Relaxed structures: Pnma LaAsTe(100) on P-3m1 ThCu2P2(0001)

2 cells of LaAsTe(100) on 6 of ThCu2P2(0001), with [010] along [11-20]; the film is strained by +0.3% and −4.4% in the plane and +1.8% along its normal. The learned potential PET-MAD placed the film on the substrate, for up to three pairs of terminations. DFT then relaxed up to 6 Å on each side of the interface, with the rest of the substrate held and the rest of the film rigid, and the same atoms of each slab alone.

The interface (24 As, 48 Cu, 24 La, 48 P, 24 Te and 24 Th atoms), relaxed in r2SCAN+rVV10:
192
Lattice="3.9978 0 0 0 20.7734 0 0 0 64" pbc="T T F"
Cu 1.995 1.153 7.298
Cu 3.994 4.615 7.298
Cu 1.995 8.077 7.298
Cu 3.994 11.539 7.298
Cu 1.995 15.001 7.298
Cu 3.994 18.464 7.298
P 3.994 2.308 7.518
P 1.995 5.77 7.518
P 3.994 9.232 7.518
P 1.995 12.694 7.518
P 3.994 16.156 7.518
P 1.995 19.619 7.518
Th 3.993 0 9.305
Th 1.994 3.462 9.305
Th 3.993 6.924 9.305
Th 1.994 10.386 9.305
Th 3.993 13.848 9.305
Th 1.994 17.311 9.305
P 1.997 1.154 11.032
P 3.996 4.616 11.032
P 1.997 8.079 11.032
P 3.996 11.541 11.032
P 1.997 15.003 11.032
P 3.996 18.465 11.032
Cu 0 2.308 11.672
Cu 1.999 5.77 11.672
Cu 0 9.233 11.672
Cu 1.999 12.695 11.672
Cu 0 16.157 11.672
Cu 1.999 19.619 11.672
Cu 1.999 1.154 13.431
Cu 0 4.616 13.431
Cu 1.999 8.079 13.431
Cu 0 11.541 13.431
Cu 1.999 15.003 13.431
Cu 0 18.465 13.431
P 0 2.308 14.047
P 1.999 5.77 14.047
P 0 9.233 14.047
P 1.999 12.695 14.047
P 0 16.157 14.047
P 1.999 19.619 14.047
Th 0 0 15.789
Th 1.999 3.462 15.789
Th 0 6.925 15.789
Th 1.999 10.387 15.789
Th 0 13.849 15.789
Th 1.999 17.311 15.789
P 1.999 1.154 17.531
P 0 4.616 17.531
P 1.999 8.079 17.531
P 0 11.541 17.531
P 1.999 15.003 17.531
P 0 18.465 17.531
Cu 0 2.308 18.147
Cu 1.999 5.77 18.147
Cu 0 9.233 18.147
Cu 1.999 12.695 18.147
Cu 0 16.157 18.147
Cu 1.999 19.619 18.147
Cu 1.999 1.154 19.906
Cu 0 4.616 19.906
Cu 1.999 8.079 19.906
Cu 0 11.541 19.906
Cu 1.999 15.003 19.906
Cu 0 18.465 19.906
P 0 2.308 20.522
P 1.999 5.77 20.522
P 0 9.233 20.522
P 1.999 12.695 20.522
P 0 16.157 20.522
P 1.999 19.619 20.522
Th 0 0 22.264
Th 1.999 3.462 22.264
Th 0 6.925 22.264
Th 1.999 10.387 22.264
Th 0 13.849 22.264
Th 1.999 17.311 22.264
P 1.999 1.154 24.006
P 0 4.616 24.006
P 1.999 8.079 24.006
P 0 11.541 24.006
P 1.999 15.003 24.006
P 0 18.465 24.006
Cu 0 2.308 24.622
Cu 1.999 5.77 24.622
Cu 0 9.233 24.622
Cu 1.999 12.695 24.622
Cu 0 16.157 24.622
Cu 1.999 19.619 24.622
Cu 1.99 1.376 26.391
Cu 3.993 4.825 26.371
Cu 1.994 8.321 26.377
Cu 3.991 11.822 26.366
Cu 1.988 15.27 26.387
Cu 3.987 18.699 26.391
P 3.99 2.518 26.984
P 1.995 5.983 26.959
P 3.992 9.473 26.959
P 1.99 12.976 26.985
P 3.986 16.402 26.998
P 1.987 19.84 26.992
Th 3.985 0.197 28.717
Th 1.991 3.686 28.72
Th 3.995 7.114 28.678
Th 1.993 10.657 28.656
Th 3.987 14.103 28.774
Th 1.985 17.52 28.768
P 3.991 4.867 30.515
P 2 8.317 30.519
Cu 0.003 9.42 30.525
P 3.987 11.793 30.456
P 1.984 1.335 30.603
P 1.987 15.216 30.567
P 3.979 18.688 30.593
Cu 3.986 2.596 30.769
Cu 1.993 6.008 30.806
Cu 3.985 16.375 30.887
Cu 1.978 19.77 30.943
Cu 1.982 12.921 31.164
La 3.954 0.433 32.968
La 3.907 10.58 33.14
Te 1.922 12.855 33.936
As 1.943 18.926 34.109
Te 1.941 2.504 34.198
As 1.913 8.589 34.438
As 3.938 19.789 35.544
Te 3.928 15.76 35.706
Te 3.924 5.331 35.836
As 3.92 9.451 35.884
La 3.931 2.239 36.739
La 3.922 12.731 36.675
La 1.93 17.732 37.114
La 1.925 7.334 37.222
Te 1.931 0.147 38.166
As 1.925 4.264 38.182
Te 1.923 10.636 38.154
As 1.923 14.678 38.181
As 3.926 3.453 39.636
As 3.926 13.84 39.636
Te 3.927 7.443 39.677
Te 3.927 17.83 39.677
La 3.926 0.223 40.707
La 3.926 10.61 40.707
La 1.926 5.422 41.169
La 1.926 15.808 41.169
Te 1.929 2.247 42.199
As 1.928 8.646 42.244
Te 1.929 12.633 42.199
As 1.928 19.033 42.244
Te 3.927 5.462 43.695
As 3.929 9.453 43.661
Te 3.927 15.849 43.695
As 3.929 19.84 43.661
La 3.928 2.295 44.728
La 3.928 12.682 44.728
La 1.93 7.484 45.187
La 1.93 17.871 45.187
Te 1.928 0.272 46.219
Te 1.928 10.658 46.219
As 1.929 4.259 46.259
As 1.929 14.646 46.259
As 3.926 3.453 47.676
Te 3.927 7.443 47.717
As 3.926 13.84 47.676
Te 3.927 17.83 47.717
La 3.926 0.223 48.747
La 3.926 10.61 48.747
La 1.926 5.422 49.21
La 1.926 15.808 49.21
Te 1.929 2.247 50.239
Te 1.929 12.633 50.239
As 1.928 8.646 50.284
As 1.928 19.033 50.284
As 3.924 9.502 51.674
As 3.924 19.888 51.674
Te 3.927 5.47 51.774
Te 3.927 15.856 51.774
La 3.933 2.181 52.762
La 3.933 12.568 52.762
La 1.926 7.59 53.183
La 1.926 17.977 53.183
Te 1.933 0.246 54.212
As 1.927 4.279 54.208
Te 1.933 10.633 54.212
As 1.927 14.665 54.208
As 3.926 3.489 55.659
As 3.926 13.876 55.659
Te 3.924 7.671 55.9
Te 3.924 18.058 55.9
La 1.924 5.508 56.743
La 1.924 15.894 56.743

The strained slab of Pnma LaAsTe(100) alone (24 As, 24 La and 24 Te atoms), relaxed in r2SCAN+rVV10:
72
Lattice="3.9978 0 0 0 20.7734 0 0 0 38.4" pbc="T T F"
La 3.906 0.25 7.39
La 3.905 10.637 7.391
Te 1.907 2.406 8.285
Te 1.907 12.793 8.286
As 1.907 8.59 8.514
As 1.907 18.976 8.514
Te 3.906 5.369 9.934
Te 3.906 15.755 9.935
As 3.906 9.411 10.001
As 3.906 19.797 10
La 3.906 2.349 10.964
La 3.906 12.736 10.965
La 1.907 7.26 11.409
La 1.907 17.647 11.409
Te 1.907 0.167 12.329
Te 1.907 10.554 12.329
As 1.906 4.254 12.452
As 1.906 14.64 12.452
As 3.906 3.404 13.88
Te 3.906 7.394 13.921
As 3.906 13.791 13.88
Te 3.906 17.78 13.921
La 3.906 0.174 14.951
La 3.906 10.56 14.951
La 1.906 5.372 15.413
La 1.906 15.759 15.413
Te 1.909 2.197 16.442
Te 1.909 12.584 16.442
As 1.908 8.597 16.488
As 1.908 18.983 16.488
Te 3.907 5.413 17.939
As 3.909 9.404 17.905
Te 3.907 15.799 17.939
As 3.909 19.79 17.905
La 3.908 2.245 18.972
La 3.908 12.632 18.972
La 1.91 7.435 19.431
La 1.91 17.821 19.431
Te 1.908 0.222 20.463
As 1.909 4.21 20.503
Te 1.908 10.609 20.463
As 1.909 14.596 20.503
As 3.906 3.404 21.92
As 3.906 13.791 21.92
Te 3.906 7.394 21.961
Te 3.906 17.78 21.961
La 3.906 0.174 22.991
La 3.906 10.56 22.991
La 1.906 5.372 23.454
La 1.906 15.759 23.454
Te 1.909 2.197 24.483
As 1.908 8.597 24.528
Te 1.909 12.584 24.483
As 1.908 18.983 24.528
As 3.904 9.452 25.918
As 3.904 19.839 25.918
Te 3.906 5.42 26.018
Te 3.906 15.807 26.018
La 3.913 2.132 27.006
La 3.913 12.518 27.006
La 1.906 7.541 27.427
La 1.906 17.927 27.427
Te 1.913 0.197 28.456
As 1.907 4.229 28.452
Te 1.913 10.584 28.456
As 1.907 14.616 28.452
As 3.906 3.44 29.903
As 3.906 13.826 29.903
Te 3.903 7.622 30.144
Te 3.903 18.008 30.144
La 1.904 5.458 30.987
La 1.904 15.845 30.987
